Relaxed structures: amorphous Ta0.8Si0.2O2.06N0.23 on 4H-SiC

The learned potential PET-MAD made the insulator by melting and quenching. DFT then relaxed each cell, the stacks only partly.

A periodic stack with two interfaces, and hydrogen caps where the channel is cut (C120H24N8O72Si126Ta24), relaxed in r2SCAN:
374
Lattice="9.2284 5.328 0 -9.2284 5.328 0 0 0 46.3186" pbc="T T T"
Si 1.569 2.652 0.037
Si -9.2 5.322 0.005
Si 6.149 5.306 0.009
Si -1.554 7.982 0.013
Si 4.607 2.676 0.074
Si -6.1 5.354 0.098
C -3.063 1.783 0.55
C 3.082 7.131 0.531
C 0.019 1.767 0.604
C -4.567 4.432 0.59
C 1.566 4.437 0.613
C -7.657 4.463 0.646
C -1.475 4.451 0.645
C -3.08 7.089 0.603
C 0.01 7.129 0.609
C -1.523 9.767 0.606
C 3.094 1.789 0.715
C 4.617 4.446 0.655
Si -3.078 1.78 2.483
Si 0.003 1.774 2.51
Si -7.685 4.442 2.526
Si -4.602 4.432 2.499
Si -1.525 4.443 2.514
Si 1.542 4.438 2.507
Si 4.61 4.44 2.526
Si -3.078 7.097 2.51
Si 0.001 7.107 2.508
Si 3.079 7.111 2.474
Si -1.536 9.767 2.509
Si 3.079 1.781 2.56
C -1.538 0.888 3.142
C 1.538 0.888 3.142
C -6.152 3.552 3.142
C -3.076 3.552 3.142
C 0 3.552 3.142
C 3.076 3.552 3.142
C 6.152 3.552 3.142
C -4.614 6.216 3.142
C -1.538 6.216 3.142
C 1.538 6.216 3.142
C 4.614 6.216 3.142
C 0 8.88 3.142
Si -1.538 0.888 5.036
Si 1.538 0.888 5.036
Si -6.152 3.552 5.036
Si -3.076 3.552 5.036
Si 0 3.552 5.036
Si 3.076 3.552 5.036
Si 6.152 3.552 5.036
Si -4.614 6.216 5.036
Si -1.538 6.216 5.036
Si 1.538 6.216 5.036
Si 4.614 6.216 5.036
Si 0 8.88 5.036
C -3.076 1.776 5.666
C 0 1.776 5.666
C 3.076 1.776 5.666
C -7.69 4.44 5.666
C -4.614 4.44 5.666
C -1.538 4.44 5.666
C 1.538 4.44 5.666
C 4.614 4.44 5.666
C 7.69 4.44 5.666
C -3.076 7.104 5.666
C 0 7.104 5.666
C 3.076 7.104 5.666
Si -3.076 1.776 7.554
Si 0 1.776 7.554
Si 3.076 1.776 7.554
Si -7.69 4.44 7.554
Si -4.614 4.44 7.554
Si -1.538 4.44 7.554
Si 1.538 4.44 7.554
Si 4.614 4.44 7.554
Si 7.69 4.44 7.554
Si -3.076 7.104 7.554
Si 0 7.104 7.554
Si 3.076 7.104 7.554
C 0 0 8.178
C -4.614 2.664 8.178
C -1.538 2.664 8.178
C 1.538 2.664 8.178
C 4.614 2.664 8.178
C -6.152 5.328 8.178
C -3.076 5.328 8.178
C 0 5.328 8.178
C 3.076 5.328 8.178
C 6.152 5.328 8.178
C -1.538 7.992 8.178
C 1.538 7.992 8.178
Si 0 0 10.071
Si -4.614 2.664 10.071
Si -1.538 2.664 10.071
Si 1.538 2.664 10.071
Si 4.614 2.664 10.071
Si -6.152 5.328 10.071
Si -3.076 5.328 10.071
Si 0 5.328 10.071
Si 3.076 5.328 10.071
Si 6.152 5.328 10.071
Si -1.538 7.992 10.071
Si 1.538 7.992 10.071
C -3.076 1.776 10.702
C 0 1.776 10.702
C 3.076 1.776 10.702
C -7.69 4.44 10.702
C -4.614 4.44 10.702
C -1.538 4.44 10.702
C 1.538 4.44 10.702
C 4.614 4.44 10.702
C 7.69 4.44 10.702
C -3.076 7.104 10.702
C 0 7.104 10.702
C 3.076 7.104 10.702
H -3.076 1.776 11.772
H 0 1.776 11.772
H 3.076 1.776 11.772
H -7.69 4.44 11.772
H -4.614 4.44 11.772
H -1.538 4.44 11.772
H 1.538 4.44 11.772
H 4.614 4.44 11.772
H 7.69 4.44 11.772
H -3.076 7.104 11.772
H 0 7.104 11.772
H 3.076 7.104 11.772
H -3.076 1.776 15.632
H 0 1.776 15.632
H 3.076 1.776 15.632
H -7.69 4.44 15.632
H -4.614 4.44 15.632
H -1.538 4.44 15.632
H 1.538 4.44 15.632
H 4.614 4.44 15.632
H 7.69 4.44 15.632
H -3.076 7.104 15.632
H 0 7.104 15.632
H 3.076 7.104 15.632
C -3.076 1.776 16.702
C 0 1.776 16.702
C 3.076 1.776 16.702
C -7.69 4.44 16.702
C -4.614 4.44 16.702
C -1.538 4.44 16.702
C 1.538 4.44 16.702
C 4.614 4.44 16.702
C 7.69 4.44 16.702
C -3.076 7.104 16.702
C 0 7.104 16.702
C 3.076 7.104 16.702
Si 0 0 17.333
Si -4.614 2.664 17.333
Si -1.538 2.664 17.333
Si 1.538 2.664 17.333
Si 4.614 2.664 17.333
Si -6.152 5.328 17.333
Si -3.076 5.328 17.333
Si 0 5.328 17.333
Si 3.076 5.328 17.333
Si 6.152 5.328 17.333
Si -1.538 7.992 17.333
Si 1.538 7.992 17.333
C 0 0 19.227
C -4.614 2.664 19.227
C -1.538 2.664 19.227
C 1.538 2.664 19.227
C 4.614 2.664 19.227
C -6.152 5.328 19.227
C -3.076 5.328 19.227
C 0 5.328 19.227
C 3.076 5.328 19.227
C 6.152 5.328 19.227
C -1.538 7.992 19.227
C 1.538 7.992 19.227
Si -3.076 1.776 19.85
Si 0 1.776 19.85
Si 3.076 1.776 19.85
Si -7.69 4.44 19.85
Si -4.614 4.44 19.85
Si -1.538 4.44 19.85
Si 1.538 4.44 19.85
Si 4.614 4.44 19.85
Si 7.69 4.44 19.85
Si -3.076 7.104 19.85
Si 0 7.104 19.85
Si 3.076 7.104 19.85
C -3.076 1.776 21.738
C 0 1.776 21.738
C 3.076 1.776 21.738
C -7.69 4.44 21.738
C -4.614 4.44 21.738
C -1.538 4.44 21.738
C 1.538 4.44 21.738
C 4.614 4.44 21.738
C 7.69 4.44 21.738
C -3.076 7.104 21.738
C 0 7.104 21.738
C 3.076 7.104 21.738
Si -1.538 0.888 22.369
Si 1.538 0.888 22.369
Si -6.152 3.552 22.369
Si -3.076 3.552 22.369
Si 0 3.552 22.369
Si 3.076 3.552 22.369
Si 6.152 3.552 22.369
Si -4.614 6.216 22.369
Si -1.538 6.216 22.369
Si 1.538 6.216 22.369
Si 4.614 6.216 22.369
Si 0 8.88 22.369
C -1.538 0.888 24.262
C 1.538 0.888 24.262
C -6.152 3.552 24.262
C -3.076 3.552 24.262
C 0 3.552 24.262
C 3.076 3.552 24.262
C 6.152 3.552 24.262
C -4.614 6.216 24.262
C -1.538 6.216 24.262
C 1.538 6.216 24.262
C 4.614 6.216 24.262
C 0 8.88 24.262
Si -3.076 1.777 24.895
Si -0.001 1.781 24.92
Si 3.067 1.775 24.926
Si -7.692 4.441 24.902
Si -4.621 4.441 24.912
Si -1.548 4.433 24.888
Si 1.536 4.435 24.88
Si 4.613 4.442 24.879
Si -3.083 7.092 24.908
Si -0.009 7.103 24.872
Si 3.081 7.098 24.903
Si -1.537 9.766 24.87
C 1.516 4.443 26.746
C 4.606 4.444 26.742
C -1.543 9.759 26.73
C -4.653 4.435 26.803
C -1.568 4.421 26.753
C -3.108 7.069 26.821
C -0.035 7.098 26.753
C 3.071 7.088 26.816
C 6.142 7.099 26.779
C 1.516 9.764 26.816
C -0.011 1.784 26.857
C 3.041 1.779 26.865
Si -0.038 5.314 27.316
Si 6.144 5.317 27.349
Si 1.51 7.963 27.345
Si 4.606 2.688 27.401
Si 3.06 5.293 27.404
Si 9.198 5.323 27.409
Si -1.579 7.982 27.354
Si 4.615 7.986 27.428
Si -1.573 2.668 27.454
Si 1.505 2.717 27.478
Si -6.178 5.31 27.477
Si -3.097 5.269 27.478
O -0.089 5.261 28.941
O 4.558 2.871 29.018
O 3.036 5.071 29.016
O 6.301 5.213 28.977
O 1.438 7.864 28.975
O -1.644 8.084 29.007
O -4.455 2.68 29.056
O -1.63 2.722 29.102
O -3.103 5.016 29.076
O -6.272 5.241 29.14
O 9.071 5.273 29.079
O 1.485 2.945 29.169
Ta -1.544 9.687 30.015
Ta -3.16 3.381 30.331
Ta 3.246 3.531 30.265
Ta 0.158 4.243 30.519
Ta 1.182 7.695 30.794
Ta -5.953 5.303 31.022
O -5.516 7.12 31.062
O -0.282 8.718 31.205
O -1.484 4.019 31.306
O -4.293 4.587 31.396
N 0.955 5.83 31.355
O 2.568 8.675 31.44
O 5.659 7.238 31.506
N 3.767 4.825 31.597
O 6.768 4.83 31.58
N 1.512 3.313 31.756
O -7.339 5.772 32.317
Ta 5.333 5.583 32.588
Ta 2.121 5.069 32.958
O -0.497 1.734 33.283
Ta 1.419 2.016 33.298
O 5.599 3.899 33.641
O 1.016 6.352 33.935
O 3.746 5.472 34.009
O -5.829 7.179 33.985
O 6.19 6.609 34.101
N 1.851 3.745 34.339
Ta 4.16 3.377 34.738
Ta -1.453 1.593 34.961
O 0.655 1.822 35.404
Si 0.343 6.409 35.394
O -1.066 7.249 35.356
O -3.742 7.733 35.794
O 7.802 5.341 36.013
O -1.912 3.014 36.127
N 0.084 4.887 36.142
Ta 1.415 3.3 36.393
O 1.387 7.244 36.351
Si -2.283 7.421 36.409
O 3.219 3.842 36.475
O -2.339 6.051 37.346
O 4.061 7.789 37.257
Ta -1.26 4.289 37.482
O 2.079 1.663 37.603
Si 7.536 4.899 37.565
N -2.029 8.561 37.687
O -6.92 4.157 37.802
O 0.144 3.224 38.02
Ta 2.133 7.489 38.046
O 6.289 5.795 38.131
O 8.871 5.364 38.407
O -2.839 3.366 38.637
Ta -7.711 5.595 38.587
O 0.902 5.925 38.57
Ta 5.04 7.12 38.633
O 3.348 6.429 39.162
Ta -3.057 7.643 39.226
O 0.915 8.204 39.449
O 5.055 3.536 39.668
O -1.351 5.078 39.653
O -3.887 5.982 39.873
Ta -0.016 6.617 40.031
O -6.934 5.759 40.319
O -4.351 2.727 40.385
Ta -3.118 4.31 40.374
O -1.654 7.758 40.541
O 0.878 6.306 41.572
Si -6.32 5.503 41.787
O -4.996 4.554 41.858
N -2.572 3.545 42.088
O 3.084 4.448 42.202
O 5.311 6.236 42.386
O 5.729 3.317 42.516
O -1.66 6.053 42.498
O -6.035 6.923 42.542
O 2.882 7.239 42.636
Ta 4.513 7.985 42.605
O -0.318 8.884 42.633
O 0.341 4.039 42.673
O -7.405 4.747 42.684
Ta -1.854 7.843 42.822
Ta 1.708 5.335 43.072
Ta 4.694 4.748 43.327
Ta -1.437 4.257 43.424
Si 0.778 9.442 43.693
Si -6.124 7.076 44.136
O -4.542 2.785 44.527
N 3.142 5.262 44.559
O 1.774 2.497 44.708
O 4.381 2.653 44.703
O -1.382 2.809 44.689
O 5.989 5.109 44.716
O -2.749 5.169 44.674
O 0.207 5.443 44.659
O -1.697 7.92 44.688
O 1.372 8.252 44.651
O 0.105 10.542 44.681
O -6.022 5.588 44.787
Si -4.59 2.686 46.192
Si -1.495 2.685 46.312
Si -2.998 5.297 46.274
Si 3.095 5.329 46.265
Si 0.062 5.356 46.303
Si 1.528 8.045 46.295
